Relaxed point defects in ZrInPtLi (F-43m)

Each is one defect in a periodic cell, named by the atoms that it adds and removes. Nearby atoms may have rearranged, and its site needn't be the most stable one. Unless it was free, the lattice is the bulk crystal's, which may come from another functional.

One interstitial Pt atom (In13Li13Pt14Zr13, charge +2), loosely relaxed in r2SCAN:
53
Lattice="9.7624 0 -3.2541 3.2541 -9.7624 0 0 3.2541 -9.7624" pbc="T T T"
Li 11.263 -4.936 -11.42
Li 8.15 -1.571 -11.405
Pt 8.097 1.662 -11.371
Pt 8.188 -4.956 -11.316
In 6.486 -6.52 -9.796
In 3.198 -3.207 -9.83
In 9.714 -3.193 -9.793
In 6.517 0 -9.784
Zr 9.72 0.025 -9.76
Zr 9.75 -6.502 -9.714
Zr 6.496 -3.241 -9.747
Zr 3.224 0.022 -9.724
Pt 4.844 -4.86 -8.228
Li 8.155 -4.826 -8.187
Pt 11.218 -4.821 -8.157
Li 4.958 -1.568 -8.194
Pt 1.493 -1.528 -8.235
Li 1.508 1.617 -8.215
Pt 4.885 1.596 -8.165
Pt 8.083 -1.616 -8.118
Li 8.115 1.631 -8.123
Zr 3.11 -3.107 -6.78
Zr 6.566 -6.578 -6.708
In 3.289 -6.462 -6.509
In 9.769 -6.51 -6.511
In 6.439 -3.285 -6.468
Zr 9.683 -3.234 -6.514
In 3.19 0.011 -6.538
Zr 6.452 0.022 -6.507
In 9.719 0.042 -6.541
Pt 4.929 -8.129 -4.859
Li 8.069 -8.095 -4.91
Pt 11.357 -8.125 -4.897
Pt 8.132 -4.942 -4.896
Pt 4.136 -4.294 -4.871
Li 1.609 -1.632 -4.88
Pt 4.816 -1.551 -4.896
Li 8.113 -1.563 -4.944
Li 5.705 -5.641 -4.77
Li 11.288 -4.869 -4.845
Zr 12.941 -9.719 -3.256
Zr 9.733 -6.513 -3.274
Zr 3.261 -6.442 -3.304
Zr 6.468 -3.274 -3.297
In 9.658 -3.208 -3.299
In 6.482 -0.005 -3.275
Zr 3.227 0.032 -3.238
In 6.627 -6.639 -3.005
In 3.165 -3.039 -2.919
Li 4.796 -8.154 -1.625
Pt 4.891 -4.881 -1.618
Li 5.002 -1.572 -1.567
Pt 1.476 -1.531 -1.573

One interstitial Pt atom (In13Li13Pt14Zr13, charge +4), loosely relaxed in r2SCAN:
53
Lattice="9.7624 0 -3.2541 3.2541 -9.7624 0 0 3.2541 -9.7624" pbc="T T T"
Li 11.279 -4.939 -11.41
Li 8.144 -1.507 -11.418
Pt 8.085 1.637 -11.417
Pt 8.243 -5.022 -11.266
In 6.461 -6.496 -9.764
In 3.168 -3.206 -9.802
In 9.704 -3.197 -9.782
Zr 3.215 0.033 -9.763
In 6.494 0.019 -9.771
Zr 9.701 0.027 -9.762
Zr 9.784 -6.543 -9.711
Zr 6.482 -3.251 -9.684
Li 8.209 -4.897 -8.199
Pt 11.335 -4.792 -8.158
Pt 1.478 -1.483 -8.248
Li 4.897 -1.539 -8.189
Li 1.525 1.59 -8.23
Pt 4.765 -4.818 -8.147
Pt 8.095 -1.597 -8.116
Pt 4.856 1.636 -8.134
Li 8.138 1.617 -8.059
Zr 6.491 -6.513 -6.671
Zr 3.005 -3.006 -6.739
In 3.216 -6.545 -6.528
In 9.766 -6.494 -6.519
In 6.515 -3.235 -6.53
Zr 9.715 -3.229 -6.522
Zr 6.433 0.043 -6.505
In 9.719 0.036 -6.512
In 3.173 0.068 -6.547
Pt 4.38 -4.403 -5.203
Pt 11.367 -8.101 -4.917
Li 8.014 -8.024 -4.926
Pt 8.114 -4.949 -4.877
Li 11.323 -4.871 -4.859
Pt 4.783 -1.581 -4.942
Li 8.09 -1.578 -4.929
Pt 4.915 -8.126 -4.823
Li 1.557 -1.551 -4.839
Li 5.758 -5.755 -4.493
Zr 12.95 -9.73 -3.282
Zr 9.735 -6.504 -3.272
Zr 3.267 -6.423 -3.299
Zr 6.412 -3.271 -3.304
In 9.658 -3.188 -3.339
In 6.483 -0.007 -3.298
Zr 3.237 0.013 -3.244
In 3.179 -3.175 -3.134
In 6.702 -6.694 -2.848
Li 4.766 -8.118 -1.635
Pt 4.892 -4.91 -1.6
Pt 1.575 -1.567 -1.625
Li 4.912 -1.568 -1.582

One interstitial Pt atom (In13Li13Pt14Zr13, charge -2), loosely relaxed in r2SCAN:
53
Lattice="9.7624 0 -3.2541 3.2541 -9.7624 0 0 3.2541 -9.7624" pbc="T T T"
Zr 12.893 -6.399 -12.935
Pt 8.134 -4.853 -11.393
Li 11.29 -4.821 -11.357
Li 8.144 -1.643 -11.424
Pt 8.12 1.664 -11.367
In 6.538 -6.515 -9.823
Zr 9.769 -6.484 -9.769
In 3.229 -3.263 -9.762
Zr 6.477 -3.239 -9.783
In 9.726 -3.215 -9.774
In 6.533 -0.029 -9.824
Zr 9.743 0.018 -9.791
Zr 3.208 -0.001 -9.697
Pt 4.963 -4.917 -8.183
Li 8.118 -4.824 -8.194
Pt 1.554 -1.607 -8.17
Li 4.939 -1.598 -8.189
Pt 8.106 -1.616 -8.153
Pt 4.939 1.556 -8.217
Li 8.101 1.606 -8.193
Li 1.478 1.673 -8.226
Pt 11.203 -4.826 -8.128
Zr 6.643 -6.692 -6.742
Zr 3.293 -3.274 -6.577
In 3.229 -0.042 -6.554
In 9.734 0.034 -6.566
In 9.775 -6.523 -6.547
In 3.263 -6.437 -6.474
In 6.474 -3.231 -6.498
Zr 9.652 -3.243 -6.5
Zr 6.488 -0.001 -6.511
Li 5.57 -5.449 -5.31
Pt 4.925 -8.149 -4.971
Li 1.615 -1.654 -4.967
Li 8.133 -8.128 -4.886
Pt 11.317 -8.129 -4.888
Pt 8.129 -4.955 -4.932
Li 11.371 -4.962 -4.903
Pt 4.833 -1.472 -4.867
Li 8.15 -1.542 -4.852
Pt 4.188 -4.262 -4.36
Zr 3.284 -6.513 -3.326
Zr 9.735 -6.511 -3.28
Zr 6.46 -3.312 -3.327
In 9.686 -3.267 -3.275
Zr 3.214 0.084 -3.262
In 6.476 -6.514 -3.2
In 6.47 0.007 -3.239
In 2.89 -2.869 -2.851
Li 4.812 -8.186 -1.574
Li 4.975 -1.641 -1.603
Pt 4.805 -4.858 -1.516
Pt 1.366 -1.404 -1.43

One interstitial Pt atom (In13Li13Pt14Zr13, charge +3, atomic moments summing to 0.7 μB), loosely relaxed in r2SCAN:
53
Lattice="9.7624 0 -3.2541 3.2541 -9.7624 0 0 3.2541 -9.7624" pbc="T T T"
Li 11.294 -4.942 -11.4
Li 8.157 -1.521 -11.41
Pt 8.085 1.642 -11.411
Pt 8.23 -5.01 -11.271
In 6.461 -6.497 -9.767
In 3.177 -3.208 -9.799
In 9.701 -3.193 -9.782
Zr 3.217 0.034 -9.768
In 6.498 0.014 -9.778
Zr 9.711 0.035 -9.758
Zr 9.776 -6.537 -9.715
Zr 6.48 -3.247 -9.695
Pt 1.478 -1.479 -8.25
Li 8.201 -4.882 -8.201
Pt 4.775 -4.824 -8.153
Pt 11.291 -4.8 -8.156
Li 4.903 -1.549 -8.185
Li 1.526 1.589 -8.227
Pt 8.089 -1.597 -8.119
Pt 4.86 1.625 -8.146
Li 8.124 1.618 -8.076
Zr 6.511 -6.526 -6.669
Zr 3.006 -3.007 -6.729
In 3.232 -6.545 -6.526
In 9.764 -6.499 -6.518
In 6.509 -3.258 -6.513
Zr 9.702 -3.237 -6.513
Zr 6.442 0.036 -6.513
In 9.715 0.043 -6.516
In 3.182 0.059 -6.537
Pt 4.323 -4.393 -5.18
Pt 11.365 -8.103 -4.908
Li 8.043 -8.042 -4.916
Pt 8.122 -4.952 -4.876
Li 11.316 -4.88 -4.869
Pt 4.8 -1.57 -4.93
Li 8.085 -1.571 -4.929
Pt 4.924 -8.123 -4.822
Li 1.544 -1.558 -4.816
Li 5.758 -5.719 -4.536
Zr 12.954 -9.731 -3.278
Zr 9.741 -6.505 -3.268
Zr 3.267 -6.418 -3.313
Zr 6.425 -3.274 -3.302
In 9.658 -3.19 -3.338
In 6.486 -0.003 -3.291
Zr 3.24 0.016 -3.241
In 3.179 -3.164 -3.123
In 6.693 -6.684 -2.879
Li 4.765 -8.115 -1.651
Pt 4.891 -4.907 -1.602
Pt 1.563 -1.558 -1.622
Li 4.922 -1.574 -1.589

One interstitial Pt atom (In13Li13Pt14Zr13, charge +1, atomic moments summing to 0.7 μB), loosely relaxed in r2SCAN:
53
Lattice="9.7624 0 -3.2541 3.2541 -9.7624 0 0 3.2541 -9.7624" pbc="T T T"
Li 11.277 -4.933 -11.417
Li 8.151 -1.572 -11.404
Pt 8.099 1.661 -11.372
Pt 8.193 -4.949 -11.316
In 6.49 -6.517 -9.797
In 3.202 -3.215 -9.837
In 9.727 -3.197 -9.79
In 6.518 -0.003 -9.789
Zr 9.729 0.032 -9.757
Zr 9.765 -6.505 -9.726
Zr 6.495 -3.243 -9.748
Zr 3.221 0.02 -9.723
Pt 4.853 -4.865 -8.246
Li 8.163 -4.838 -8.196
Li 4.954 -1.569 -8.2
Pt 1.495 -1.528 -8.233
Li 1.503 1.626 -8.218
Pt 4.888 1.599 -8.169
Pt 11.218 -4.831 -8.143
Pt 8.09 -1.617 -8.127
Li 8.115 1.631 -8.131
Zr 3.134 -3.131 -6.787
Zr 6.55 -6.575 -6.702
In 9.76 -6.513 -6.513
In 3.293 -6.448 -6.496
In 6.434 -3.298 -6.479
Zr 9.675 -3.237 -6.506
In 3.195 0.007 -6.542
Zr 6.468 0.014 -6.52
In 9.726 0.036 -6.545
Pt 4.929 -8.133 -4.871
Li 8.076 -8.101 -4.92
Pt 11.348 -8.124 -4.903
Pt 8.123 -4.947 -4.889
Li 11.294 -4.886 -4.857
Li 1.623 -1.647 -4.879
Li 8.106 -1.568 -4.935
Pt 4.834 -1.518 -4.901
Li 5.676 -5.622 -4.766
Pt 4.135 -4.234 -4.812
Zr 12.932 -9.714 -3.252
Zr 3.258 -6.463 -3.308
Zr 9.737 -6.513 -3.27
Zr 6.459 -3.264 -3.303
In 9.656 -3.212 -3.297
In 6.485 -0.004 -3.274
Zr 3.231 0.027 -3.244
In 6.621 -6.643 -3.017
In 3.117 -3.033 -2.887
Li 4.797 -8.163 -1.619
Pt 4.888 -4.881 -1.625
Li 4.992 -1.57 -1.568
Pt 1.465 -1.51 -1.553

One interstitial Pt atom (In13Li13Pt14Zr13, charge -1, atomic moments summing to 0.7 μB), loosely relaxed in r2SCAN:
53
Lattice="9.7624 0 -3.2541 3.2541 -9.7624 0 0 3.2541 -9.7624" pbc="T T T"
Zr 12.9 -6.407 -12.942
Pt 8.135 -4.859 -11.387
Li 11.291 -4.83 -11.367
Li 8.145 -1.642 -11.414
Pt 8.111 1.658 -11.369
In 6.528 -6.509 -9.812
Zr 9.764 -6.486 -9.766
In 3.221 -3.254 -9.771
Zr 6.481 -3.24 -9.788
In 9.733 -3.217 -9.775
In 6.528 -0.028 -9.822
Zr 9.74 0.019 -9.787
Zr 3.213 0.001 -9.698
Pt 4.94 -4.898 -8.179
Li 8.127 -4.828 -8.193
Pt 1.555 -1.607 -8.172
Li 4.936 -1.604 -8.194
Pt 8.109 -1.617 -8.157
Pt 4.937 1.559 -8.208
Li 8.094 1.608 -8.194
Li 1.484 1.666 -8.22
Pt 11.227 -4.836 -8.134
Zr 6.639 -6.682 -6.731
Zr 3.27 -3.26 -6.592
In 9.726 0.037 -6.56
In 9.777 -6.523 -6.539
In 3.26 -6.445 -6.482
In 6.482 -3.234 -6.506
Zr 9.658 -3.24 -6.502
In 3.228 -0.042 -6.547
Zr 6.489 -0.006 -6.517
Li 5.555 -5.437 -5.3
Pt 4.918 -8.146 -4.956
Li 1.613 -1.648 -4.954
Li 8.142 -8.134 -4.89
Pt 11.321 -8.128 -4.883
Li 11.366 -4.956 -4.9
Pt 8.128 -4.944 -4.93
Pt 4.842 -1.505 -4.871
Li 8.147 -1.546 -4.857
Pt 4.167 -4.254 -4.369
Zr 3.268 -6.526 -3.314
Zr 9.732 -6.508 -3.276
Zr 6.472 -3.299 -3.317
In 9.688 -3.261 -3.27
Zr 3.221 0.083 -3.262
In 6.488 -6.521 -3.206
In 6.472 0.002 -3.242
In 2.91 -2.871 -2.848
Li 4.816 -8.182 -1.578
Pt 4.816 -4.866 -1.553
Li 4.979 -1.63 -1.599
Pt 1.369 -1.405 -1.44

One interstitial In atom (In14Li13Pt13Zr13, charge +1), loosely relaxed in r2SCAN:
53
Lattice="9.7624 0 -3.2541 3.2541 -9.7624 0 0 3.2541 -9.7624" pbc="T T T"
Zr 12.893 -6.395 -12.928
Pt 8.143 -4.861 -11.379
Li 11.269 -4.84 -11.384
Li 8.184 -1.661 -11.384
Pt 8.116 1.653 -11.371
In 6.54 -6.505 -9.81
Zr 9.78 -6.484 -9.756
In 3.233 -3.25 -9.799
Zr 6.469 -3.228 -9.785
In 9.74 -3.229 -9.76
In 6.524 -0.038 -9.831
Zr 9.749 0.019 -9.787
Zr 3.2 0.011 -9.69
Pt 4.937 -4.893 -8.176
Li 8.118 -4.817 -8.203
Pt 1.571 -1.615 -8.165
Li 4.938 -1.578 -8.204
Pt 8.105 -1.612 -8.155
Pt 4.949 1.543 -8.22
Li 8.078 1.564 -8.204
Li 1.479 1.673 -8.219
Pt 11.301 -4.787 -8.081
Zr 6.664 -6.698 -6.774
Zr 3.236 -3.227 -6.679
In 9.775 -6.517 -6.558
In 9.732 0.02 -6.567
In 3.243 -6.467 -6.493
In 6.477 -3.231 -6.51
Zr 9.623 -3.23 -6.495
In 3.237 -0.034 -6.539
Zr 6.475 -0.012 -6.501
Li 5.599 -5.524 -5.323
Pt 4.917 -8.14 -4.956
Li 1.608 -1.637 -4.966
Li 8.116 -8.108 -4.889
Pt 11.313 -8.137 -4.893
Pt 8.131 -4.951 -4.934
Li 11.351 -4.956 -4.918
Li 8.169 -1.511 -4.866
Pt 4.783 -1.549 -4.826
In 4.229 -4.259 -4.332
Zr 3.229 -6.627 -3.269
Zr 9.728 -6.512 -3.282
Zr 6.603 -3.252 -3.272
In 9.714 -3.272 -3.277
Zr 3.211 0.11 -3.253
In 6.491 -6.513 -3.177
In 6.455 0.002 -3.247
In 2.817 -2.836 -2.852
Pt 4.761 -4.799 -1.586
Li 4.955 -1.647 -1.621
Li 4.835 -8.209 -1.55
Pt 1.364 -1.384 -1.418

One interstitial In atom (In14Li13Pt13Zr13, charge +3), loosely relaxed in r2SCAN:
53
Lattice="9.7624 0 -3.2541 3.2541 -9.7624 0 0 3.2541 -9.7624" pbc="T T T"
Zr 12.898 -6.411 -12.94
Pt 8.133 -4.867 -11.366
Li 11.272 -4.85 -11.4
Li 8.181 -1.66 -11.381
Pt 8.107 1.653 -11.357
In 6.511 -6.497 -9.795
Zr 9.759 -6.478 -9.76
In 3.216 -3.24 -9.807
Zr 6.474 -3.235 -9.787
In 9.738 -3.227 -9.766
In 6.515 -0.039 -9.829
Zr 9.741 0.012 -9.771
Zr 3.209 0.005 -9.697
Pt 4.907 -4.863 -8.172
Li 8.118 -4.809 -8.202
Pt 1.556 -1.608 -8.178
Li 4.943 -1.597 -8.177
Pt 8.095 -1.62 -8.158
Pt 4.942 1.551 -8.217
Li 8.061 1.582 -8.219
Li 1.49 1.655 -8.205
Pt 11.337 -4.796 -8.103
Zr 6.666 -6.692 -6.766
Zr 3.185 -3.188 -6.709
In 9.715 0.028 -6.562
In 3.26 -6.465 -6.498
In 9.779 -6.513 -6.548
In 6.488 -3.251 -6.509
Zr 9.641 -3.224 -6.5
In 3.226 -0.03 -6.535
Zr 6.484 -0.01 -6.517
Li 5.627 -5.539 -5.28
Pt 4.914 -8.139 -4.931
Li 8.149 -8.123 -4.893
Pt 11.313 -8.138 -4.88
Pt 8.14 -4.933 -4.924
Li 11.338 -4.945 -4.905
Li 1.608 -1.633 -4.937
Li 8.16 -1.519 -4.877
Pt 4.803 -1.595 -4.849
In 4.208 -4.248 -4.377
Zr 9.725 -6.505 -3.274
Zr 6.616 -3.225 -3.253
In 9.714 -3.25 -3.266
Zr 3.22 0.097 -3.258
Zr 3.197 -6.642 -3.25
In 6.518 -6.535 -3.187
In 6.462 -0.004 -3.242
In 2.861 -2.847 -2.829
Pt 4.781 -4.831 -1.666
Li 4.831 -8.198 -1.566
Li 4.96 -1.621 -1.595
Pt 1.369 -1.382 -1.443

One interstitial In atom (In14Li13Pt13Zr13, charge -1), loosely relaxed in r2SCAN:
53
Lattice="9.7624 0 -3.2541 3.2541 -9.7624 0 0 3.2541 -9.7624" pbc="T T T"
Zr 12.897 -6.41 -12.986
Pt 11.179 -1.534 -11.46
Pt 8.145 -4.919 -11.365
Li 11.2 -4.945 -11.38
Li 8.135 -1.591 -11.371
Pt 8.087 1.675 -11.39
In 3.215 -3.235 -9.94
In 6.539 -6.582 -9.825
In 9.732 -3.225 -9.765
In 6.573 0.04 -9.775
Zr 9.752 -6.5 -9.724
Zr 6.513 -3.262 -9.74
Zr 9.757 0.021 -9.742
Zr 3.223 -0.029 -9.557
Pt 4.967 -4.977 -8.272
Li 8.137 -4.856 -8.169
Li 5.142 -1.482 -8.208
Li 1.445 1.671 -8.243
Pt 11.183 -4.856 -8.099
Pt 8.114 -1.608 -8.127
Pt 4.931 1.592 -8.143
Li 8.157 1.67 -8.126
Zr 3.273 -3.162 -7.139
Zr 6.576 -6.629 -6.716
In 9.761 0.04 -6.571
In 9.738 -6.504 -6.503
In 3.234 -6.448 -6.517
In 6.462 -3.262 -6.525
Zr 9.662 -3.216 -6.506
In 3.211 -0.034 -6.517
Zr 6.512 0.038 -6.499
Li 5.514 -5.524 -5.018
Pt 4.92 -8.099 -4.916
Li 8.074 -8.121 -4.909
Pt 11.33 -8.113 -4.928
Pt 8.082 -4.93 -4.912
Li 1.865 -1.932 -4.924
Li 8.092 -1.563 -4.885
Pt 4.882 -1.443 -4.884
Li 11.204 -4.93 -4.831
In 3.957 -3.97 -4.775
Zr 9.701 -6.518 -3.253
Zr 3.297 -6.43 -3.29
Zr 6.43 -3.31 -3.285
In 9.621 -3.207 -3.297
Zr 3.213 0.014 -3.27
In 6.477 0.017 -3.261
In 6.549 -6.576 -3.123
In 3.041 -3.126 -2.565
Li 4.87 -8.212 -1.593
Li 4.992 -1.609 -1.575
Pt 4.97 -4.895 -1.469
Pt 1.391 -1.446 -1.505

One interstitial In atom (In14Li13Pt13Zr13, charge -3), loosely relaxed in r2SCAN:
53
Lattice="9.7624 0 -3.2541 3.2541 -9.7624 0 0 3.2541 -9.7624" pbc="T T T"
Zr 12.866 -6.295 -12.929
Pt 8.087 -4.932 -11.417
Li 8.143 -1.605 -11.422
Pt 11.196 -1.647 -11.409
Pt 8.114 1.649 -11.381
Li 11.186 -4.873 -11.325
In 3.335 -3.167 -9.863
In 6.539 -6.587 -9.817
Zr 9.71 -6.549 -9.813
In 9.664 -3.251 -9.778
Zr 6.504 -3.243 -9.807
In 6.543 -0.013 -9.805
Zr 9.77 0.014 -9.785
Zr 3.225 -0.048 -9.408
Pt 11.25 -4.914 -8.37
Li 1.432 1.765 -8.276
Pt 5.019 -4.925 -8.204
Li 8.102 -4.885 -8.217
Pt 8.147 -1.586 -8.166
Li 8.176 1.699 -8.229
Li 5.164 -1.547 -8.077
Pt 4.979 1.625 -8.124
Zr 3.297 -3.239 -6.931
Zr 6.601 -6.627 -6.66
In 3.256 -6.461 -6.553
In 9.796 -6.457 -6.581
Zr 6.611 0.111 -6.553
In 9.761 0.074 -6.602
Zr 9.733 -3.294 -6.506
In 6.575 -3.244 -6.541
In 3.211 -0.026 -6.474
Li 5.316 -5.308 -5.188
Pt 5.046 -1.399 -5.051
Li 8.13 -8.195 -4.909
Pt 4.893 -8.091 -4.924
Pt 11.34 -8.037 -4.893
Pt 8.127 -4.969 -4.918
Li 1.741 -1.911 -4.946
Li 8.209 -1.5 -4.934
Li 11.093 -5.18 -4.628
In 3.908 -3.671 -4.367
Zr 6.586 -3.282 -3.353
In 6.52 -6.586 -3.268
Zr 3.233 -6.384 -3.298
In 9.697 -3.201 -3.297
Zr 3.221 -0.115 -3.26
In 6.489 -0.013 -3.258
Zr 9.664 -6.579 -3.217
In 2.623 -3.336 -2.218
Li 4.875 -8.205 -1.66
Pt 5.051 -4.884 -1.689
Li 4.88 -1.867 -1.646
Pt 1.291 -1.248 -1.426

One interstitial In atom (In14Li13Pt13Zr13, charge +2, atomic moments summing to 0.7 μB), loosely relaxed in r2SCAN:
53
Lattice="9.7624 0 -3.2541 3.2541 -9.7624 0 0 3.2541 -9.7624" pbc="T T T"
Zr 12.895 -6.4 -12.93
Pt 8.136 -4.859 -11.376
Li 11.269 -4.84 -11.388
Li 8.182 -1.664 -11.38
Pt 8.111 1.652 -11.365
In 6.529 -6.5 -9.802
Zr 9.768 -6.482 -9.758
In 3.225 -3.247 -9.8
Zr 6.472 -3.231 -9.787
In 9.739 -3.229 -9.76
In 6.521 -0.039 -9.831
Zr 9.745 0.015 -9.78
Zr 3.205 0.008 -9.695
Pt 4.924 -4.88 -8.171
Li 8.116 -4.816 -8.201
Pt 1.567 -1.616 -8.168
Li 4.936 -1.585 -8.198
Pt 8.102 -1.615 -8.158
Pt 4.947 1.544 -8.218
Li 8.07 1.569 -8.209
Li 1.488 1.666 -8.214
Pt 11.325 -4.793 -8.09
Zr 6.669 -6.698 -6.764
Zr 3.217 -3.214 -6.683
In 9.778 -6.516 -6.553
In 9.725 0.023 -6.564
In 3.247 -6.468 -6.496
In 6.484 -3.235 -6.511
Zr 9.629 -3.227 -6.499
In 3.233 -0.034 -6.536
Zr 6.481 -0.013 -6.508
Li 5.589 -5.516 -5.335
Li 1.609 -1.635 -4.96
Pt 4.914 -8.139 -4.946
Li 8.134 -8.117 -4.89
Pt 11.314 -8.137 -4.885
Li 11.35 -4.952 -4.914
Pt 8.134 -4.941 -4.932
Li 8.168 -1.512 -4.869
Pt 4.794 -1.575 -4.834
In 4.221 -4.25 -4.332
Zr 3.212 -6.639 -3.258
Zr 9.726 -6.508 -3.279
In 9.716 -3.264 -3.27
Zr 6.614 -3.238 -3.263
Zr 3.216 0.107 -3.255
In 6.5 -6.519 -3.195
In 6.458 0 -3.242
In 2.827 -2.837 -2.847
Li 4.835 -8.204 -1.553
Pt 4.772 -4.818 -1.622
Li 4.955 -1.64 -1.614
Pt 1.364 -1.381 -1.424

One interstitial In atom (In14Li13Pt13Zr13, charge -2, atomic moments summing to 0.7 μB), loosely relaxed in r2SCAN:
53
Lattice="9.7624 0 -3.2541 3.2541 -9.7624 0 0 3.2541 -9.7624" pbc="T T T"
Zr 12.953 -6.372 -12.993
Pt 8.092 -4.909 -11.374
Li 11.319 -4.87 -11.385
Li 8.178 -1.629 -11.361
Pt 8.183 1.677 -11.381
In 6.517 -6.575 -9.826
Zr 9.741 -6.518 -9.808
In 3.32 -3.203 -9.827
Zr 6.493 -3.23 -9.788
In 6.538 0.032 -9.844
Zr 9.786 0.002 -9.777
In 9.724 -3.254 -9.745
Zr 3.212 -0.035 -9.573
Li 8.079 -4.906 -8.262
Pt 11.325 -4.856 -8.257
Pt 4.965 -4.906 -8.197
Pt 1.497 -1.658 -8.17
Pt 8.114 -1.572 -8.188
Pt 4.943 1.622 -8.171
Li 1.483 1.719 -8.199
Li 8.182 1.676 -8.245
Li 5.082 -1.512 -8.128
Zr 3.291 -3.223 -6.785
Zr 6.611 -6.61 -6.663
In 9.794 -6.475 -6.597
Zr 6.595 0.125 -6.575
In 9.759 0.086 -6.608
In 3.255 -6.448 -6.533
Zr 9.542 -3.263 -6.503
In 6.498 -3.222 -6.522
In 3.202 -0.016 -6.532
Li 5.286 -5.333 -5.202
Pt 5.022 -1.307 -5.03
Li 8.143 -8.163 -4.939
Pt 4.906 -8.079 -4.945
Pt 11.358 -8.063 -4.874
Pt 8.122 -5.011 -4.909
Li 8.17 -1.422 -4.93
Li 1.726 -1.901 -4.786
Li 11.01 -5.322 -4.558
In 4.123 -3.605 -4.213
Zr 3.243 -6.42 -3.289
Zr 6.715 -3.26 -3.328
In 9.759 -3.205 -3.314
Zr 3.238 -0.011 -3.297
Zr 9.631 -6.609 -3.176
In 6.493 -6.548 -3.233
In 6.512 0.004 -3.233
In 2.378 -3.628 -2.381
Li 4.764 -1.889 -1.784
Li 4.883 -8.178 -1.654
Pt 4.982 -4.838 -1.642
Pt 1.424 -1.328 -1.577

Li in place of one Pt atom (In13Li14Pt12Zr13, charge -1, atomic moments summing to 1.3 μB), relaxed in r2SCAN:
52
Lattice="9.7624 0 -3.2541 3.2541 -9.7624 0 0 3.2541 -9.7624" pbc="T T T"
Zr 13.003 -6.51 -13.001
Pt 8.14 -4.891 -11.395
Li 11.338 -4.886 -11.39
Li 8.141 -1.619 -11.404
Pt 8.114 1.609 -11.373
Zr 9.749 -6.52 -9.757
Zr 6.493 -3.257 -9.753
In 9.752 -3.256 -9.756
Zr 3.237 0 -9.766
In 6.501 -0.01 -9.757
Zr 9.745 0 -9.752
In 6.447 -6.456 -9.704
In 3.297 -3.314 -9.708
Li 8.153 1.646 -8.158
Li 4.861 -4.883 -8.133
Li 8.166 -4.896 -8.139
Pt 11.366 -4.891 -8.114
Pt 1.601 -1.619 -8.137
Li 4.862 -1.59 -8.142
Pt 8.136 -1.619 -8.115
Li 1.621 1.577 -8.132
Pt 4.873 1.616 -8.138
In 3.296 -6.457 -6.561
In 6.441 -3.316 -6.561
Zr 6.483 -6.509 -6.5
In 9.746 -6.519 -6.505
Zr 3.238 -3.259 -6.506
Zr 9.748 -3.261 -6.496
In 3.245 -0.01 -6.503
Zr 6.5 -0.002 -6.51
In 9.748 -0.004 -6.493
Pt 4.859 -8.153 -4.866
Li 8.14 -8.154 -4.875
Pt 11.362 -8.127 -4.88
Pt 8.129 -4.878 -4.864
Li 11.412 -4.912 -4.868
Li 8.095 -1.661 -4.912
Li 1.612 -1.614 -4.864
Pt 4.871 -1.622 -4.863
Li 4.865 -4.88 -4.838
In 6.501 -6.515 -3.25
Zr 9.754 -6.508 -3.253
In 3.239 -3.257 -3.254
In 9.753 -3.256 -3.258
In 6.505 -0.014 -3.252
Zr 3.238 -6.514 -3.248
Zr 6.492 -3.252 -3.246
Zr 3.245 -0.002 -3.238
Li 4.878 -8.145 -1.661
Pt 4.863 -4.869 -1.63
Pt 1.624 -1.632 -1.631
Li 4.855 -1.613 -1.606

Li in place of one Pt atom (In13Li14Pt12Zr13, charge -3), relaxed in r2SCAN:
52
Lattice="9.7624 0 -3.2541 3.2541 -9.7624 0 0 3.2541 -9.7624" pbc="T T T"
Pt 8.148 -4.888 -11.405
Li 11.321 -4.884 -11.38
Li 8.129 -1.649 -11.395
Pt 8.102 1.604 -11.37
Zr 9.746 -6.522 -9.758
Zr 3.234 -0.001 -9.766
In 6.506 -0.016 -9.759
Zr 3.275 -6.474 -9.711
In 6.441 -6.446 -9.691
In 3.305 -3.328 -9.703
Zr 6.462 -3.286 -9.717
In 9.752 -3.252 -9.749
Zr 9.745 0.003 -9.75
Li 4.853 -1.579 -8.152
Pt 4.881 1.612 -8.153
Li 8.161 1.654 -8.159
Li 4.862 -4.883 -8.133
Li 8.177 -4.9 -8.133
Pt 11.359 -4.898 -8.098
Pt 1.592 -1.618 -8.142
Pt 8.146 -1.603 -8.103
Li 1.618 1.567 -8.132
In 3.303 -6.442 -6.571
In 6.432 -3.324 -6.57
Zr 6.441 -6.477 -6.533
In 9.734 -6.525 -6.507
Zr 3.27 -3.296 -6.541
Zr 9.742 -3.259 -6.492
In 3.248 -0.013 -6.51
Zr 6.499 -0.01 -6.511
In 9.755 -0.007 -6.485
Pt 4.855 -8.166 -4.868
Li 8.114 -8.147 -4.89
Pt 11.355 -8.119 -4.892
Pt 8.139 -4.872 -4.855
Li 11.42 -4.92 -4.876
Li 1.642 -1.629 -4.883
Li 8.104 -1.641 -4.899
Li 4.865 -4.874 -4.827
Pt 4.868 -1.61 -4.85
Zr 3.243 -6.517 -3.251
In 6.501 -6.514 -3.256
Zr 9.765 -6.512 -3.256
In 3.238 -3.258 -3.262
In 9.752 -3.255 -3.255
Zr 6.494 -3.248 -3.251
In 6.506 -0.009 -3.254
Zr 3.242 0.001 -3.223
Li 4.883 -8.137 -1.668
Pt 4.861 -4.856 -1.638
Pt 1.635 -1.638 -1.633
Li 4.846 -1.617 -1.596
